Relaxed structures: amorphous As23Te40Se37

A learned potential made each cell by melting and quenching, and set its density. DFT then relaxed only the atoms.

A cell of the glass (As18Se29Te32), relaxed in r2SCAN-D3:
79
Lattice="13.7372 0 0 0 13.7372 0 0 0 13.7372" pbc="T T T"
Se 10.218 6.026 0.203
Se 13.256 8.505 0.294
Te 13.504 3.692 0.484
Te 8.357 12.328 0.734
Te 2.41 5.726 0.937
Se 13.729 11.604 0.871
Te 7.09 8.15 1.229
Te 0.713 0.194 1.691
As 6.536 4.342 1.704
Se 7.28 2.009 1.851
Te 11.898 5.462 1.916
As 3.213 13.452 2.388
Se 10.625 0.541 2.504
Te 9.525 8.508 2.511
As 9.467 2.691 2.561
Se 2.395 7.685 2.601
Se 4.455 4.181 2.931
As 0.291 10.342 2.888
Te 2.701 11.212 3.724
Te 6.237 10.998 3.838
Se 2.723 1.482 3.985
Te 9.069 10.798 4.059
Se 12.346 11.549 4.134
As 0.798 0.177 4.642
Te 7.658 5.25 4.771
Te 1.674 6.624 4.759
Te 6.365 13.562 4.829
As 10.931 0.671 4.893
Te 6.03 7.652 4.921
Se 9.57 2.669 5.017
Se 12.998 1.954 5.081
Te 5.661 3.486 5.157
Se 11.813 8.275 5.708
As 12.847 10.39 6.257
Te 4.021 6.866 6.48
As 9.756 9.128 6.762
Se 2.485 2.734 7.143
Se 2.86 10.844 7.447
As 7.085 12.881 7.358
Se 10.94 11.148 7.467
Te 2.048 0.198 7.562
Se 6.534 10.512 7.552
Se 0.905 5.654 7.769
Te 7.315 2.415 7.938
Te 11.278 4.607 8.002
Se 9.817 1.563 8.223
Te 13.088 13.678 8.212
As 8.461 6.56 8.334
As 1.478 9.131 8.463
As 12.633 6.773 8.658
Se 5.141 13.401 8.681
As 1.034 3.53 8.882
Se 9.888 8.344 9.102
As 4.703 10.992 9.052
Se 6.382 7.183 9.26
Se 9.545 4.962 9.833
Se 3.085 8.026 9.853
Se 0.305 10.07 10.383
Te 6.486 1.922 10.488
Se 9.558 12.876 10.463
As 9.837 1.516 10.624
Te 2.811 4.139 10.739
Se 13.229 13.472 10.728
As 12.307 1.954 11.038
Te 13.055 6.005 11.143
Se 7.07 10.325 11.356
As 1.544 8.464 11.73
Te 7.168 7.764 11.784
Te 2.97 13.255 11.833
Te 7.407 4.194 11.919
Te 11.495 7.947 12.443
Te 2.132 2.115 12.473
Te 10.388 12.002 12.683
Te 5.557 13.409 12.933
Te 4.386 7.248 13.139
Te 3.282 9.851 13.245
Se 5.273 4.178 13.346
Se 11.847 1.789 13.392
As 6.277 10.883 13.557

A cell of the glass (As18Se29Te31), relaxed in r2SCAN-D3:
78
Lattice="13.6713 0 0 0 13.6713 0 0 0 13.6713" pbc="T T T"
As 9.083 9.237 0.198
As 9.885 12.852 0.209
Se 5.814 4.278 0.261
Te 12.817 5.463 0.303
Te 2.141 7.338 0.336
Se 4.936 12.264 0.307
As 10.166 5.733 0.439
Te 7.896 0.908 0.747
Te 6.036 8.57 1.095
As 4.685 2.439 1.284
Te 0.593 1.861 1.362
Se 2.52 3.611 1.503
Se 11.69 0.156 1.594
Se 10.266 7.706 1.753
Se 9.491 11.048 1.783
Se 0.803 8.838 2.028
As 12.721 11.677 1.977
Te 9.807 3.87 2.299
Te 4.22 7.529 2.909
Se 7.171 13.12 3.138
As 2.751 9.754 3.201
Se 5.751 3.039 3.346
Te 2.94 13.468 3.688
Se 0.371 5.144 3.778
Se 0.631 12.22 3.772
As 2.582 4.228 4.148
As 5.803 0.835 4.422
Te 7.273 6.437 4.362
Te 9.717 5.171 4.672
Se 8.268 8.784 4.715
Te 10.471 12.87 4.914
As 6.188 9.915 5.196
Te 2.205 1.906 5.31
Te 12.461 9.138 5.264
Se 2.583 8.987 5.465
Te 12.318 1.051 5.666
As 0.547 6.276 5.926
Se 7.085 11.945 6.133
Te 7.198 1.858 6.544
As 0.795 10.237 6.542
Se 2.197 4.683 6.74
Te 10.742 10.787 6.659
Se 12.302 5.452 7.147
Se 10.681 2.303 7.162
Se 5.619 9.098 7.444
Te 5.279 5.042 7.539
Se 5.162 2.474 7.936
Se 4.488 12.793 7.975
Se 0.359 8.623 8.33
As 6.32 11.23 8.36
Se 7.635 5.286 8.577
Se 0.25 2.29 8.827
Se 9.3 8.66 8.899
As 13.499 4.673 9.077
Te 3.398 6.755 9.184
As 11.576 1.95 9.383
Te 12.047 12.344 9.633
As 7.291 7.443 9.707
Te 8.35 1.429 9.832
Te 9.239 12.454 9.831
Te 2.746 12.901 9.83
Se 1.899 8.961 10.09
Se 11.369 4.314 10.204
As 10.48 7.85 10.821
Te 5.755 10.015 11.148
Se 3.023 3.325 11.33
As 5.314 3.928 11.526
Te 4.86 6.559 11.54
Se 8.484 6.781 11.728
Te 13.46 13.347 11.825
Te 3.59 0.848 11.88
Te 0.247 7.26 11.997
Te 9.238 2.318 12.274
Se 10.727 9.834 12.258
Te 7.011 12.303 12.408
Te 13.056 2.965 12.788
As 4.298 10.024 13.381
Te 0.542 11.285 13.479

A cell of the glass (As18Se29Te31), relaxed in r2SCAN-D3:
78
Lattice="13.6713 0 0 0 13.6713 0 0 0 13.6713" pbc="T T T"
Te 5.143 3.469 0.012
Se 7.479 8.384 0.514
As 13.117 8.783 0.65
Te 9.723 4.136 0.886
As 3.588 11.921 0.929
Se 6.009 11.972 1.091
Se 10.833 8.391 1.153
Se 2.984 0.504 1.396
Se 9.228 1.765 1.442
Te 3.579 8.606 1.458
Se 10.024 12.124 2.035
Se 13.001 3.232 2.583
Te 12.668 13.009 2.663
Se 2.971 3.616 2.781
Te 12.016 5.536 3.123
As 10.505 10.107 3.068
Se 3.006 11.071 3.143
Te 8.282 6.958 3.477
Te 0.693 6.826 3.613
Se 6.378 2.603 3.714
Te 4.178 7.095 3.691
Se 12.786 10.647 3.665
Te 1.737 13.311 3.735
As 1.122 2.871 4.152
Te 6.306 8.579 4.586
Te 7.206 12.21 4.686
As 4.406 3.555 4.764
As 9.621 3.95 4.959
Te 8.99 0.39 5.561
As 7.596 2.652 5.791
Te 1.058 4.956 5.808
As 8.852 6.123 5.869
Se 3.693 1.631 5.973
Se 11.049 7.129 6.191
Se 4.251 10.323 6.354
Se 1.284 12.391 6.352
Se 11.066 3.436 6.806
Te 13.518 0.684 6.928
As 5.753 12.171 6.927
Te 5.735 5.597 7.122
Se 10.938 11.387 7.61
Te 1.815 2.58 7.749
Te 2.399 7.391 7.715
As 11.658 5.559 7.866
Te 12.511 9.581 8.456
Se 7.106 10.94 8.528
As 4.064 9.283 8.561
Te 6.235 7.709 8.797
Te 4.499 4.127 9.187
Te 0.974 11.151 9.192
Se 10.772 0.943 9.286
Te 9.371 5.522 9.268
Te 3.796 0.052 9.359
Se 5.628 1.763 9.445
Se 7.981 12.925 9.512
Se 13.444 3.248 9.751
Se 0.96 7.15 9.799
As 10.318 12.292 9.764
As 12.979 0.996 10.316
Se 8.872 9.267 10.774
Te 8.725 2.597 11.074
Te 2.99 6.499 11.306
Te 10.068 7.069 11.42
As 3.195 3.022 11.869
Se 4.872 9.693 11.862
Te 1.411 10.613 11.926
Te 2.767 0.412 12.037
Te 7.041 4.693 12.214
As 6.358 11.471 12.421
Se 12.242 1.179 12.709
Te 11.969 3.681 12.801
Se 13.268 6.811 12.819
Se 12.673 10.567 12.773
Te 8.135 0.726 12.902
As 8.458 10.195 12.985
Se 1.364 3.583 13.335
As 5.325 7.808 13.253
As 1.752 6.004 13.602

A cell of the glass (As18Se29Te32), relaxed in r2SCAN-D3:
79
Lattice="13.7372 0 0 0 13.7372 0 0 0 13.7372" pbc="T T T"
Se 1.812 1.348 0.14
Se 6.2 5.994 0.074
Te 1.195 5.346 0.231
As 4.241 7.423 0.161
As 9.351 8.207 0.197
Se 9.935 12.186 0.589
As 12.596 9.372 1.233
Se 6.199 0.431 1.41
As 0.615 3.041 1.365
Te 0.834 11.182 1.361
Se 3.266 5.847 1.711
Se 5.089 9.077 1.71
Se 9.027 2.179 2.774
Te 9.145 6.181 2.797
Te 4.492 12.758 2.758
Te 10.794 4.017 3.004
As 10.077 11.879 2.974
Se 11.178 9.724 3.107
Se 7.777 11.054 3.127
Se 3.35 3.008 3.161
Te 12.19 0.731 3.272
As 5.735 3.478 3.354
Te 13.494 6.638 3.717
Te 0.315 12.489 3.734
Te 2.294 7.698 4.345
Te 5.514 5.751 4.697
Te 2.792 1.36 5.018
Se 6.141 1.853 5.074
As 8.513 2.27 5.148
Se 8.034 5.973 5.102
Se 5.958 9.094 5.464
As 7.713 10.776 5.484
Se 2.933 11.483 5.474
Se 12.182 7.249 5.724
As 11.357 0.983 5.848
Se 9.097 0.044 5.916
Te 13.6 3.4 5.991
Te 1.256 9.615 6.049
Se 6.123 12.408 6.387
Se 12.64 12.889 6.696
As 4.673 10.532 6.9
Te 2.411 3.137 7.094
Te 12.1 5.125 7.411
As 10.791 10.091 7.445
As 3.895 7.513 8.241
Te 8.205 4.294 8.398
Se 9.89 8.012 8.384
Se 12.793 10.203 8.716
Te 1.364 7.544 8.758
Se 9.711 11.803 8.823
As 4.511 5.157 8.865
As 3.799 13.328 8.926
As 11.981 12.709 9.035
Te 7.277 1.721 9.191
Se 2.138 11.619 9.226
Te 11.266 1.837 9.374
Te 6.58 9.826 9.607
Se 6.67 5.806 9.713
Te 1.118 4.955 9.858
Te 0.493 1.548 10.113
As 11.296 7.981 10.312
Se 4.531 8.503 10.356
Te 5.914 12.425 10.375
Se 3.268 1.174 10.588
Se 3.392 4.996 11.007
Te 10.273 5.683 11.156
Te 6.444 2.333 11.686
Te 10.291 0.732 11.766
Te 9.915 9.786 11.842
Te 1.799 11.842 11.781
Te 0.816 9.34 12.349
As 13.511 0.84 12.639
Se 7.489 7.515 12.556
Te 8.924 2.821 12.864
As 11.895 11.035 13.289
Te 5.974 10.285 13.4
Se 11.014 6.474 13.459
Se 12.463 2.821 13.599
Te 4.569 12.77 13.662

A cell of the glass (As18Se29Te31), relaxed in r2SCAN-D3:
78
Lattice="13.6713 0 0 0 13.6713 0 0 0 13.6713" pbc="T T T"
Te 8.995 11.924 0.039
Te 3.15 1.518 0.384
Te 7.442 1.861 0.387
As 8.955 8.03 0.355
Se 0.748 10.862 0.991
As 6.665 11.073 1.119
As 3.761 12.719 1.12
Se 12.257 5.943 1.185
Te 11.415 8.305 1.369
Te 11.269 0.425 1.586
Se 2.625 5.188 1.654
Te 1.794 7.606 1.694
Se 7.275 3.632 2.244
Te 4.044 9.1 2.218
Te 13.143 2.74 2.334
Se 7.757 7.699 2.442
Te 5.773 12.834 2.858
As 13.457 11.749 3.038
Te 11.042 4.595 3.136
Se 9.309 0.355 3.205
As 5.095 3.227 3.195
Se 1.332 13.579 3.356
Te 1.59 4.242 3.801
Te 9.763 7.345 4.071
As 13.188 1.083 4.425
Se 5.29 5.286 4.441
Se 0.728 10.071 4.543
Se 10.406 10.655 4.6
Se 4.351 9.146 4.76
As 2.85 11.04 5.052
As 8.071 10.31 5.229
As 10.215 12.999 5.222
Se 5.386 1.943 5.306
Se 9.115 3.677 5.525
Te 13.043 6.544 5.73
Se 1.824 7.304 5.874
Se 0.685 2.419 6.035
Se 8.004 12.581 6.144
As 4.457 3.95 6.29
Te 8.203 6.618 6.343
As 10.765 4.361 7.203
As 7.878 2.429 7.333
Se 8.177 9.1 7.312
Te 12.219 2.224 7.519
Te 12.175 8.604 7.457
Te 0.303 12.808 7.744
Te 2.45 10.994 7.767
Te 4.481 7.461 7.934
Te 6.339 4.334 8.154
As 1.822 7.432 8.281
Te 5.31 11.622 8.501
Se 1.155 5.101 8.567
Te 11.688 11.755 8.803
Se 9.563 3.14 8.98
Te 8.276 11.82 9.474
As 2.92 4.145 9.855
Te 11.453 7.555 9.874
Te 4.727 0.322 9.953
Se 1.721 2.036 10.005
Se 7.655 7.243 10.244
As 5.576 8.463 10.164
Te 7.46 0.591 10.505
Te 11.323 0.413 10.948
Se 12.509 4.238 11.065
Te 0.071 7.609 11.432
Se 0.669 10.075 11.38
Se 4.159 7.157 11.637
Se 8.46 10.38 11.749
As 7.336 5.501 11.937
As 0.613 2.92 12.011
Se 2.327 4.638 12.15
Te 10.795 2.88 12.407
Se 13.322 13.356 12.396
Te 5.251 2.63 12.592
As 12.759 11.079 12.921
Se 5.179 11.866 13.05
Se 9.368 5.781 13.185
Te 5.747 6.804 13.586

A cell of the glass (As18Se29Te32), relaxed in r2SCAN-D3:
79
Lattice="13.7372 0 0 0 13.7372 0 0 0 13.7372" pbc="T T T"
As 5.262 3.243 0.25
Te 13.012 5.144 0.215
As 8.871 10.661 0.208
Se 11.933 2.876 0.742
Te 2.676 3.245 0.721
Se 8.905 1.203 0.782
Te 11.155 7.031 0.985
Te 7.473 12.831 0.978
As 0.361 9.96 1.137
Se 12.054 11.26 1.079
Te 2.801 6.856 1.538
As 6.707 8.436 1.803
Te 8.46 4.923 2.22
Se 8.904 9.326 2.356
Se 5.154 10.148 2.512
Te 5.833 4.122 2.706
Te 12.673 8.434 2.831
As 11.912 1.875 2.935
Se 0.632 13.377 3.003
Te 4.242 0.947 3.222
Te 3.473 8.58 3.618
As 2.777 12.521 3.642
As 0.554 1.932 3.748
Te 1.273 5.938 3.696
Se 10.115 12.164 3.951
Se 7.97 1.498 4.418
Te 10.808 3.69 4.508
Se 6.851 7.157 4.832
As 8.398 10.871 4.989
Te 6.077 13.577 5.064
Te 2.994 4.349 5.182
As 9.259 7.139 5.174
As 9.742 0.236 5.531
Se 13.493 1.371 5.959
Se 2.229 12.48 6.025
Se 9.803 9.246 6.235
Te 0.641 9.35 6.157
Se 12.612 3.477 6.386
Te 13.312 6.789 6.528
Se 3.57 6.377 6.654
As 5.96 6.294 6.918
Se 8.324 12.53 6.873
Te 4.128 11.02 6.988
Te 9.46 5.619 7.376
Se 4.431 2.559 7.466
Te 7.041 2.744 7.464
Se 11.945 12.117 7.624
Se 6.151 8.43 8.037
Te 13.604 10.303 8.627
Te 11.212 7.513 8.676
Te 5.078 12.864 8.85
Se 1.379 3.898 8.898
Se 10.58 1.325 9.197
As 3.746 3.982 9.349
As 1.077 6.281 9.309
Te 8.682 10.253 9.394
As 12.417 13.499 9.513
Te 7.452 3.788 9.957
Te 2.669 9.475 9.976
Te 4.874 7.688 10.091
Se 12.626 6.184 10.377
Te 9.207 7.96 10.873
As 5.391 11.303 10.916
Se 3.869 2.133 10.959
Se 11.509 11.88 11.065
Se 7.807 11.788 11.236
Se 7.07 1.677 11.302
Se 10.861 2.381 11.292
Se 2.004 6.028 11.698
As 9.22 0.798 12.125
As 1.821 2.166 12.152
As 2.281 8.334 12.379
Te 1.906 13.274 12.58
Se 0.015 9.064 12.687
Te 5.686 5.675 12.948
Te 4.604 12.87 12.967
Te 8.345 5.085 13.167
Te 12.207 13.177 13.181
Se 6.936 9.378 13.309
